Relaxed structures from a DFT study of these cases:
- tricarbonyl(trimethylenemethane)ruthenium adsorbed on a full inhibitor layer of acetic acid (bound by AcOH + OH* → C2H3O2* + H2O; 3.4 per nm²) on amorphous WO3 with 4.1 OH per nm² (a model of tungsten's native oxide)
- the reaction O-H* + Ru(tmm)(CO)3 → O-Ru(CO)3(tmm·H)* (Ru(tmm)(CO)3 = tricarbonyl(trimethylenemethane)ruthenium) at a full inhibitor layer of acetic acid (bound by AcOH + OH* → C2H3O2* + H2O; 3.4 per nm²) on amorphous WO3 with 4.1 OH per nm² (a model of tungsten's native oxide)
- the reaction Ru(tmm)(CO)3 → Ru(tmm)(CO)2* + CO (Ru(tmm)(CO)3 = tricarbonyl(trimethylenemethane)ruthenium) at a full inhibitor layer of acetic acid (bound by AcOH + OH* → C2H3O2* + H2O; 3.4 per nm²) on amorphous WO3 with 4.1 OH per nm² (a model of tungsten's native oxide)
- the reaction [C2H3O2]* + Ru(tmm)(CO)3 → [C2H3O2]Ru(tmm)(CO)2* + CO (Ru(tmm)(CO)3 = tricarbonyl(trimethylenemethane)ruthenium) at a full inhibitor layer of acetic acid (bound by AcOH + OH* → C2H3O2* + H2O; 3.4 per nm²) on amorphous WO3 with 4.1 OH per nm² (a model of tungsten's native oxide)
- tricarbonyl(trimethylenemethane)ruthenium adsorbed on a full inhibitor layer of acetic acid (bound by AcOH + OH* → C2H3O2* + H2O; 3.4 per nm²), less one molecule per cell, on amorphous WO3 with 4.1 OH per nm² (a model of tungsten's native oxide)
- the reaction O-H* + Ru(tmm)(CO)3 → O-Ru(CO)3(tmm·H)* (Ru(tmm)(CO)3 = tricarbonyl(trimethylenemethane)ruthenium) at a full inhibitor layer of acetic acid (bound by AcOH + OH* → C2H3O2* + H2O; 3.4 per nm²), less one molecule per cell, on amorphous WO3 with 4.1 OH per nm² (a model of tungsten's native oxide)
- the reaction Ru(tmm)(CO)3 → Ru(tmm)(CO)2* + CO (Ru(tmm)(CO)3 = tricarbonyl(trimethylenemethane)ruthenium) at a full inhibitor layer of acetic acid (bound by AcOH + OH* → C2H3O2* + H2O; 3.4 per nm²), less one molecule per cell, on amorphous WO3 with 4.1 OH per nm² (a model of tungsten's native oxide)
- the reaction [C2H3O2]* + Ru(tmm)(CO)3 → [C2H3O2]Ru(tmm)(CO)2* + CO (Ru(tmm)(CO)3 = tricarbonyl(trimethylenemethane)ruthenium) at a full inhibitor layer of acetic acid (bound by AcOH + OH* → C2H3O2* + H2O; 3.4 per nm²), less one molecule per cell, on amorphous WO3 with 4.1 OH per nm² (a model of tungsten's native oxide)

They can include metastable forms and reference structures, such as a clean host or a free molecule. Learned potentials proposed many of the starting structures, and made any amorphous part.

A slab (C14H20O81RuW24), relaxed in r2SCAN+rVV10 with the first 41 atoms held:
140
Lattice="13 0 0 -6.5 11.2583 0 0 0 30" pbc="T T F"
O 9.265 6.312 6
O 4.03 7.802 6.834
O 5.083 1.396 6.901
O 6.802 7.093 6.995
W 8.525 6.497 7.505
O 9.619 2.319 7.848
W 5.19 7.299 7.954
O -4.59 11.031 8.09
O 8.461 4.839 8.161
O -3.351 7.589 8.39
W 5.209 1.922 8.495
O -0.436 8.037 8.541
O 4.078 3.421 8.591
O 6.772 2.964 8.651
O 0 2.267 8.779
O 4.562 5.848 8.786
O 1.914 5.646 9.039
W 8.707 3.062 9.056
O 5.324 8.605 9.173
O 6.236 0.538 9.312
O -2.498 9.727 9.434
O 3.776 1.086 9.534
O 7.17 6.813 9.628
W -1.751 8.041 9.59
W 3.143 4.679 9.686
W -3.952 10.958 9.659
O -5.116 9.355 10.006
O -2.032 6.262 10.066
O 8.383 1.628 10.191
O 9.856 3.882 10.182
O 2.038 3.284 10.321
W 0.402 2.379 10.408
O 1.269 0.734 10.642
W 6.707 8.163 10.662
O -0.513 4.042 10.75
W 7.045 0.512 11.014
O 11.819 1.503 11.228
O 2.555 7.682 11.188
O 1.342 10.29 11.179
O 3.686 5.254 11.291
O -0.996 8.367 11.286
O 5.694 9.829 11.301
W -1.937 4.948 11.439
O 5.27 7.309 11.643
O 5.395 0.177 11.758
O -3.474 10.381 11.761
O 9.266 5.763 12.005
O 7.771 7.899 12.195
W 5.119 11.227 12.208
W 3.573 7.035 12.38
O 3.245 1.691 12.518
O 7.247 1.712 12.51
O -1.007 6.097 12.454
O 3.464 10.965 12.683
O 0.618 2.696 12.806
O 10.551 3.729 12.765
W 3.865 0.169 12.928
W -0.726 8.16 13.164
O 0.996 8.694 13.282
W 8.758 6.804 13.372
O -2.682 7.68 13.447
O 2.295 6.025 13.485
O 3.571 8.429 13.591
O -1.362 9.698 13.657
O 6.087 11.197 13.674
O 4.602 5.784 13.987
O 7.216 5.926 13.975
O 5.277 0.958 14.208
W 6.81 1.877 14.319
O 6.148 3.484 14.315
O 7.913 0.006 14.36
O 2.643 3.431 14.423
W 2.35 9.752 14.427
W 0.737 3.14 14.494
O -3.776 10.947 14.459
O 8.658 2.799 14.566
O 9.64 5.406 14.567
O 10.961 1.783 14.736
W 10.208 3.684 14.662
O -0.835 4.055 14.674
O -0.48 7.222 14.854
O -4.719 8.184 14.903
W 3.048 5.175 15.005
O 3.903 10.454 15.348
W 6.051 5.507 15.392
O 0.458 1.693 15.486
W -4.684 9.834 15.588
W 11.732 0.442 15.69
O 1.252 4.686 15.748
O 1.684 9.018 15.806
O 4.445 4.581 16.057
O 5.856 7.035 16.109
H -1.226 9.339 16.116
O 6.651 10.396 16.072
H 0.582 5.368 16.173
O 2.845 6.632 16.204
C -0.58 7.285 16.164
O 6.918 1.605 16.251
O 10.369 3.75 16.554
O 7.168 4.714 16.561
C -1.181 8.485 16.787
O -0.212 6.334 16.851
O -3.775 9.799 17.018
H 7.555 3.9 17.06
H -2.192 8.219 17.104
O 11.376 0.906 17.286
C 7.665 1.644 17.33
H 1.022 10.766 17.457
C 2.946 6.65 17.585
H 4.332 8.257 17.593
C -2.527 4.458 17.684
H -0.63 8.73 17.693
O 8.048 2.712 17.798
O 9.677 5.359 17.875
H 2.658 8.726 17.871
H 9.083 0.219 17.952
C 7.996 0.339 17.97
H -0.521 3.885 18.032
C 3.41 7.97 18.099
O 2.689 5.675 18.229
O 7.07 8.428 18.461
C -1.448 4.003 18.593
C 7.877 7.683 18.816
H 7.695 0.369 19.018
H -1.715 3.016 18.979
H 3.566 7.9 19.172
H -1.321 4.709 19.408
H 7.425 4.083 19.722
Ru 9.008 6.454 19.675
C -2.507 7.587 19.904
O -1.642 8.311 20.148
C 7.317 5.051 20.197
H 6.336 5.507 20.152
H 9.648 3.877 20.764
C 9.518 4.865 21.192
C 8.198 5.4 21.259
C 8.153 6.796 21.621
H 7.193 7.301 21.611
H -2.758 5.162 21.94
H 8.857 7.16 22.359
